Relaxed structures from a DFT study of interstitial H near the interface of Si3N4 on Si(001)

They can include metastable forms and reference structures, such as a clean host or a free molecule. Learned potentials proposed many of the starting structures, and made any amorphous part.

A periodic cell (H37N144Si326, net moment 1 μB), relaxed in HSE06:
507
Lattice="11.5491 11.5491 0 -11.5491 11.5491 0 0.5542 0.4135 28.1478" pbc="T T T"
Si -4.995 8.942 0.029
Si 6.555 8.94 0.03
N -4.683 15.08 0.037
N 6.867 15.079 0.037
N -0.138 5.005 0.111
N -5.003 10.63 0.121
N 6.545 10.627 0.119
N -0.137 16.557 0.111
H 0.09 5.979 0.26
H 0.09 17.532 0.257
N -7.508 15.496 0.469
N 4.042 15.492 0.469
N -7.398 11.768 0.573
N 4.149 11.763 0.572
Si -1.844 12.002 0.801
Si 9.705 11.999 0.803
Si -1.626 4.546 0.981
Si -1.836 8.472 0.963
Si -1.625 16.098 0.981
Si -1.835 20.02 0.964
Si 2.487 3.463 1.145
Si 2.488 15.011 1.146
Si -9.005 11.518 1.237
Si 2.543 11.516 1.236
Si 5.643 15.348 1.215
Si -5.908 15.352 1.214
Si 2.818 7.721 1.35
Si 2.814 19.271 1.348
Si -5.912 11.408 1.409
Si 5.636 11.403 1.408
Si -6.341 7.831 1.552
Si 5.212 7.83 1.556
Si -1.589 2.362 2.219
Si -1.588 13.914 2.218
Si 2.124 17.206 2.349
Si 2.125 5.657 2.35
Si -1.78 6.387 2.37
Si -1.778 17.936 2.372
Si -5.666 5.806 2.509
Si -1.921 10.204 2.483
Si 9.629 10.202 2.486
Si -5.662 17.355 2.513
Si -9.388 9.639 2.584
Si 2.162 9.638 2.584
Si -5.567 13.466 2.571
Si 5.983 13.456 2.569
Si -9.282 13.355 2.704
Si 2.267 13.352 2.704
Si -5.839 9.676 2.93
Si 5.715 9.675 2.934
Si 0.18 6.053 3.699
Si -3.526 13.718 3.715
Si 8.023 13.698 3.715
Si 0.182 17.602 3.702
Si 0.199 2.148 3.785
Si -3.679 6.049 3.766
Si 0.095 9.883 3.768
Si 0.199 13.698 3.785
Si -3.674 17.601 3.774
Si 0.096 21.432 3.771
Si 3.966 5.771 3.889
Si -3.732 9.852 3.949
Si 3.965 17.318 3.888
Si 7.822 9.847 3.958
Si -7.407 13.48 4.058
Si 4.143 13.474 4.057
Si -7.712 9.736 4.224
Si 3.839 9.735 4.224
Si -3.642 4.066 5.097
Si 0.174 4.107 5.108
Si 0.16 7.925 5.138
Si -3.626 15.629 5.118
Si 0.176 15.656 5.111
Si 0.164 19.474 5.143
Si 0.16 0.226 5.194
Si -3.707 7.886 5.233
Si 7.85 7.886 5.246
Si -3.677 11.831 5.208
Si 0.158 11.774 5.192
Si 7.889 11.817 5.23
Si 3.949 7.699 5.318
Si -7.507 15.477 5.304
Si 4.039 15.472 5.3
Si 3.945 19.247 5.316
Si -7.552 11.674 5.496
Si 4.002 11.669 5.498
Si -1.748 4.037 6.487
Si -1.752 7.857 6.54
Si -1.726 15.607 6.518
Si 2.056 4.035 6.564
Si -5.626 7.838 6.598
Si 2.016 7.848 6.607
Si 5.926 7.837 6.604
Si -1.766 11.746 6.572
Si 9.806 11.728 6.603
Si -5.534 15.582 6.563
Si 2.056 15.578 6.562
Si 6.01 15.576 6.557
Si -1.742 19.407 6.556
Si 2.018 19.396 6.613
Si -5.545 11.739 6.683
Si 6.008 11.731 6.69
Si -9.543 11.756 6.689
Si 2.008 11.751 6.689
Si -1.743 2.151 7.917
Si -1.78 5.923 7.892
Si -1.785 9.79 7.907
Si -1.745 13.699 7.916
Si -1.742 17.497 7.938
Si 2.035 2.159 7.989
Si -5.595 5.928 7.955
Si 2.047 5.94 7.96
Si 5.964 5.932 7.965
Si -9.489 9.771 7.972
Si -5.591 9.759 7.97
Si 2.064 9.763 7.973
Si 5.969 9.752 7.981
Si 9.803 9.768 7.952
Si -5.577 13.698 7.981
Si 2.035 13.701 7.988
Si 5.973 13.695 7.981
Si 2.047 17.48 7.958
Si -3.679 5.945 9.306
Si 0.109 5.884 9.269
Si 4.002 5.951 9.292
Si -3.68 9.744 9.332
Si 7.887 9.738 9.344
Si -7.541 9.777 9.303
Si 0.117 9.798 9.281
Si 4.015 9.774 9.313
Si -7.544 13.705 9.297
Si -3.645 13.703 9.317
Si 0.132 13.699 9.348
Si 4.005 13.703 9.295
Si 7.905 13.699 9.316
Si -3.662 17.5 9.317
Si 0.158 17.482 9.338
Si 3.998 17.505 9.284
Si 0.135 2.157 9.351
Si 0.164 21.297 9.353
Si -0.169 7.828 10.504
Si -7.535 11.735 10.595
Si -3.666 11.734 10.6
Si 0.16 11.725 10.629
Si 4.022 11.734 10.597
Si 7.892 11.733 10.604
Si 11.715 11.729 10.627
Si -3.676 4.067 10.713
Si 0.163 4.07 10.749
Si 4.003 4.069 10.688
Si -3.74 7.821 10.729
Si 4.103 7.842 10.699
Si -3.669 15.617 10.718
Si 0.164 15.61 10.742
Si 3.996 15.619 10.681
Si -3.64 19.369 10.747
Si 0.184 19.368 10.747
Si 3.991 19.397 10.695
H 1.128 7.724 11.468
Si -5.603 11.772 11.923
Si 5.955 11.771 11.926
Si -1.758 11.674 11.963
Si 2.107 11.743 11.95
Si 9.799 11.673 11.967
Si -9.446 11.756 11.958
Si 5.911 15.634 12.043
Si -1.758 4.071 12.088
Si 2.117 4.087 12.1
Si -5.672 7.829 12.098
Si -1.85 7.786 12.109
Si 5.971 7.827 12.115
Si -5.629 15.636 12.051
Si -1.752 15.621 12.092
Si 2.109 15.624 12.096
Si -1.73 19.333 12.112
Si 2.113 19.379 12.123
Si 2.512 7.825 12.4
Si -1.751 9.762 13.348
Si -5.573 9.869 13.275
Si 5.99 9.873 13.285
Si -1.741 13.608 13.267
Si 9.809 13.61 13.267
Si -5.665 13.674 13.316
Si 5.886 13.676 13.314
Si 2.078 21.406 13.33
Si 2.15 2.106 13.355
Si 9.804 9.76 13.356
Si 2.115 9.893 13.389
Si 2.147 13.644 13.35
Si -1.742 5.915 13.587
Si 5.894 5.911 13.573
Si -1.739 17.466 13.596
Si 2.142 17.477 13.6
Si 5.879 17.462 13.559
Si 2.206 5.878 13.681
Si -3.692 13.569 14.529
Si 7.858 13.572 14.529
Si 0.182 2.028 14.592
Si -7.499 10.023 14.572
Si 4.083 10.045 14.612
Si 0.181 13.569 14.591
Si -3.683 9.738 14.675
Si 7.875 9.742 14.683
Si 0.161 9.769 14.712
Si 0.164 21.33 14.714
Si -7.518 13.745 14.796
Si 4.029 13.742 14.79
Si -3.733 5.846 14.917
Si -3.724 17.391 14.928
Si 0.222 5.929 14.988
Si 0.218 17.47 14.987
Si 4.027 17.471 15.114
Si 4.069 5.894 15.169
Si -3.695 11.72 15.922
Si 7.858 11.725 15.925
Si -7.432 8.219 15.97
Si 4.129 8.218 15.979
Si 0.102 11.721 16.015
Si 11.65 11.729 16.017
Si 0.18 3.791 16.1
Si -3.771 7.867 16.145
Si -7.53 11.829 16.128
Si -3.678 15.284 16.083
Si 0.176 15.335 16.097
Si 7.871 15.29 16.079
Si 7.779 7.869 16.151
Si 4.035 11.85 16.154
Si 0.293 19.528 16.243
Si 0.295 7.979 16.251
Si -7.529 15.337 16.603
Si 4 15.353 16.573
H -1.927 9.806 17.122
H 9.626 9.81 17.124
Si -1.744 3.154 17.282
Si -1.802 8.316 17.306
Si -1.855 12.225 17.277
Si 9.696 12.233 17.28
Si -1.745 14.695 17.282
Si -1.799 19.868 17.305
Si 2.365 8.682 17.397
Si -5.512 11.697 17.389
Si 6.046 11.711 17.399
Si -9.552 11.788 17.397
Si 2 11.788 17.4
Si 2.357 20.229 17.393
Si -5.642 8.524 17.458
Si 5.912 8.534 17.47
Si 1.822 3.305 17.736
Si -5.367 14.746 17.656
Si 6.178 14.766 17.65
Si 1.816 14.855 17.732
N -5.461 10.125 18.168
N 6.098 10.137 18.176
N -9.434 10.246 18.252
N 2.118 10.247 18.255
N 1.632 1.638 18.477
N 2.779 7.432 18.545
N -5.251 13.087 18.465
N 6.3 13.107 18.465
N 1.63 13.189 18.475
N 2.774 18.982 18.543
N -5.897 7.373 18.734
N 5.658 7.382 18.746
H -5.172 6.667 18.802
H 6.392 6.687 18.826
N -1.734 3.994 18.871
N 1.347 4.52 18.942
H 0.048 7.192 18.881
H -4.725 10.086 18.881
H 6.836 10.097 18.887
N -1.734 15.535 18.872
N -4.888 15.873 18.946
N 6.659 15.885 18.946
N 1.345 16.069 18.941
H 0.043 18.742 18.883
N 4.029 5.097 19.433
Si 4.184 6.831 19.41
N -0.402 9.884 19.432
Si -1.603 11.149 19.392
Si 9.945 11.151 19.394
N 4.025 16.646 19.433
Si 4.179 18.38 19.407
N -0.404 21.435 19.433
Si 1.366 7.333 19.534
Si 1.362 18.883 19.534
Si -1.712 8.713 19.616
Si -1.712 20.263 19.616
Si -3.312 4.068 19.672
Si -3.311 15.609 19.672
Si -0.208 4.242 19.758
Si 1.258 10.148 19.787
Si -0.209 15.789 19.757
Si 1.257 21.698 19.786
Si 0.795 1.364 20.044
Si 0.795 12.913 20.043
N -2.778 10.074 20.12
N 8.771 10.075 20.121
N -0.863 12.413 20.216
N 10.687 12.413 20.219
Si -5.12 13.239 20.222
Si 6.429 13.249 20.222
Si -6.168 15.847 20.188
Si 5.379 15.853 20.189
Si 2.481 4.895 20.261
Si 2.479 16.444 20.261
H -1.482 13.19 20.413
H 10.068 13.192 20.414
N 1.645 8.73 20.545
N 1.643 20.28 20.544
N -3.713 14.171 20.619
N 7.835 14.179 20.619
N 0.514 2.921 20.655
N -6.433 14.252 20.703
N 5.116 14.259 20.705
N 0.515 14.469 20.656
N 1.75 6.331 20.813
N -9.94 11.534 20.8
N 1.609 11.535 20.801
N 1.748 17.881 20.812
H -7.537 10.245 20.885
H 4.012 10.25 20.883
N -2.236 7.764 20.988
H -5.401 8.677 21.038
H 6.148 8.681 21.036
N -2.238 19.312 20.988
N -3.143 5.053 21.084
N -3.144 16.598 21.083
N 4.16 7.166 21.184
N 4.158 18.718 21.181
N -0.589 5.061 21.267
N -0.591 16.608 21.266
Si 2.583 7.719 21.529
N -5.544 12.118 21.512
N 6.006 12.122 21.509
Si 2.581 19.269 21.527
H -5.02 5.792 21.601
Si -3.18 9.221 21.598
Si 8.368 9.221 21.598
H -5.016 17.332 21.602
Si -1.94 6.152 21.685
N -4.906 9.235 21.731
N 6.642 9.237 21.73
N -5.759 16.65 21.661
N 5.789 16.657 21.662
Si -1.942 17.699 21.684
N 3.101 4.374 21.808
N 3.1 15.926 21.809
N -7.545 10.404 21.892
N 4.005 10.407 21.89
Si -0.291 3.483 22.041
Si -0.291 15.032 22.041
Si -3.233 15.14 21.993
Si 8.317 15.144 21.993
Si 4.292 5.698 22.207
Si -8.885 11.477 22.227
Si 2.665 11.479 22.227
Si -6.653 13.344 22.159
Si 4.896 13.347 22.159
Si 4.29 17.251 22.207
Si -5.833 10.58 22.295
Si 5.718 10.583 22.292
N -1.755 2.771 22.377
N -8.368 13.127 22.36
N 3.181 13.128 22.36
N -1.754 14.318 22.377
H 0.055 8.74 22.48
H 0.054 20.288 22.478
Si 2.514 3.108 22.831
H -0.525 11.578 22.808
H 11.024 11.577 22.809
Si 2.514 14.659 22.831
N -0.235 7.955 23.049
N -0.235 19.504 23.049
N 2.415 8.08 23.114
N 2.415 19.628 23.113
N 0.832 3.046 23.214
N -2.567 9.543 23.228
N 8.981 9.542 23.229
N 0.832 14.597 23.215
N -2.26 6.42 23.417
N -2.262 17.968 23.416
N -3.538 15.356 23.703
N 8.011 15.358 23.703
Si -1.725 8.085 23.826
N -9.452 10.845 23.799
N 2.098 10.845 23.799
N -0.655 11.533 23.817
N 10.893 11.532 23.817
N -6.102 13.577 23.819
N 5.447 13.577 23.82
Si -1.725 19.633 23.825
N 4.226 5.941 23.913
Si 1.113 7.427 23.937
N -3.318 12.494 23.868
N 8.231 12.494 23.868
Si -2.43 13.961 23.902
Si 9.119 13.962 23.901
N 4.226 17.492 23.914
Si 1.113 18.976 23.937
N -5.483 10.818 24.005
N 6.067 10.82 24.003
N 1.372 5.788 24.103
N 1.371 17.337 24.104
H 4.43 7.928 24.245
Si -2.315 11.08 24.184
Si 9.234 11.08 24.184
H 4.428 19.476 24.25
Si 2.668 9.256 24.309
Si 2.667 20.805 24.309
N 3.087 3.522 24.374
Si -4.954 12.427 24.448
Si 6.595 12.428 24.448
N 3.087 15.071 24.374
Si -3.149 5.324 24.479
H 0.614 5.274 24.541
H 0.614 16.823 24.543
Si -3.15 16.872 24.478
Si 2.838 5.196 24.748
N -7.25 8.832 24.691
N 4.301 8.831 24.688
Si 2.839 16.745 24.749
Si 0.449 2.749 24.838
Si 0.804 11.546 24.772
Si 0.45 14.299 24.839
Si 0.803 23.095 24.772
N -4.502 6.287 24.893
N -4.502 17.836 24.892
Si 5.496 5.634 25.019
Si 5.496 17.183 25.019
N -1.257 2.522 25.066
N -1.257 14.071 25.067
Si -7.08 14.335 25.07
Si 4.469 14.336 25.07
N 1.405 8.445 25.319
Si -5.986 9.768 25.287
Si 5.564 9.768 25.285
N 1.404 19.993 25.319
N 1.301 1.488 25.533
N -1.449 8.403 25.549
N 1.301 13.037 25.533
N -1.449 19.951 25.548
N -6.316 15.684 25.791
N 5.234 15.684 25.791
N 0.406 4.085 25.905
N -2.742 10.832 25.857
N 8.807 10.832 25.857
N 0.406 15.635 25.906
N -2.427 4.887 26.012
N -2.427 16.436 26.012
N 0.343 10.721 26.144
N 0.343 22.27 26.145
N -4.971 12.55 26.19
N 6.577 12.55 26.191
Si -1.235 3.726 26.25
N -4.565 8.832 26.282
N 6.985 8.832 26.282
Si 0.112 9.047 26.253
N -7.619 13.269 26.314
N 3.93 13.27 26.315
Si -1.234 15.275 26.251
Si 0.112 20.595 26.253
Si -4.777 7.066 26.445
Si 6.772 7.066 26.444
Si -2.729 9.222 26.353
Si 8.821 9.221 26.353
N 2.818 5.333 26.489
N -6.79 10.569 26.527
N 4.758 10.569 26.524
N 2.819 16.881 26.49
N 5.195 6.512 26.564
N 5.196 18.06 26.565
Si -9.236 13.262 26.941
Si 2.313 13.262 26.942
H -7.513 10.033 26.983
H 4.038 10.03 26.983
Si -3.55 11.93 27.035
Si 7.999 11.929 27.035
Si -6.508 12.173 27.002
Si 5.041 12.172 27.002
Si 4.443 5.058 27.07
Si 4.444 16.606 27.071
Si 1.425 4.566 27.164
Si 1.426 16.116 27.165
H -1.293 3.243 27.631
H -1.294 14.792 27.632
Si -2.963 5.081 27.68
N -3.759 6.58 27.695
Si -2.963 16.63 27.68
N -3.76 18.129 27.694
Si 0.443 11.079 27.822
Si 0.444 22.627 27.823
N 2.072 3.177 27.939
N -2.521 12.868 27.907
N 9.028 12.865 27.908
N 2.071 14.726 27.941
N 0.045 9.257 28.019
N -9.517 11.884 27.998
N 2.031 11.884 27.998
N 0.046 20.805 28.02
H -3.165 7.312 28.07
H 2.992 8.318 28.068
N -2.712 8.995 28.06
N 8.839 8.994 28.061
H -3.792 14.527 28.129
H 7.758 14.526 28.129
H -3.164 18.861 28.068
H 2.988 19.867 28.067
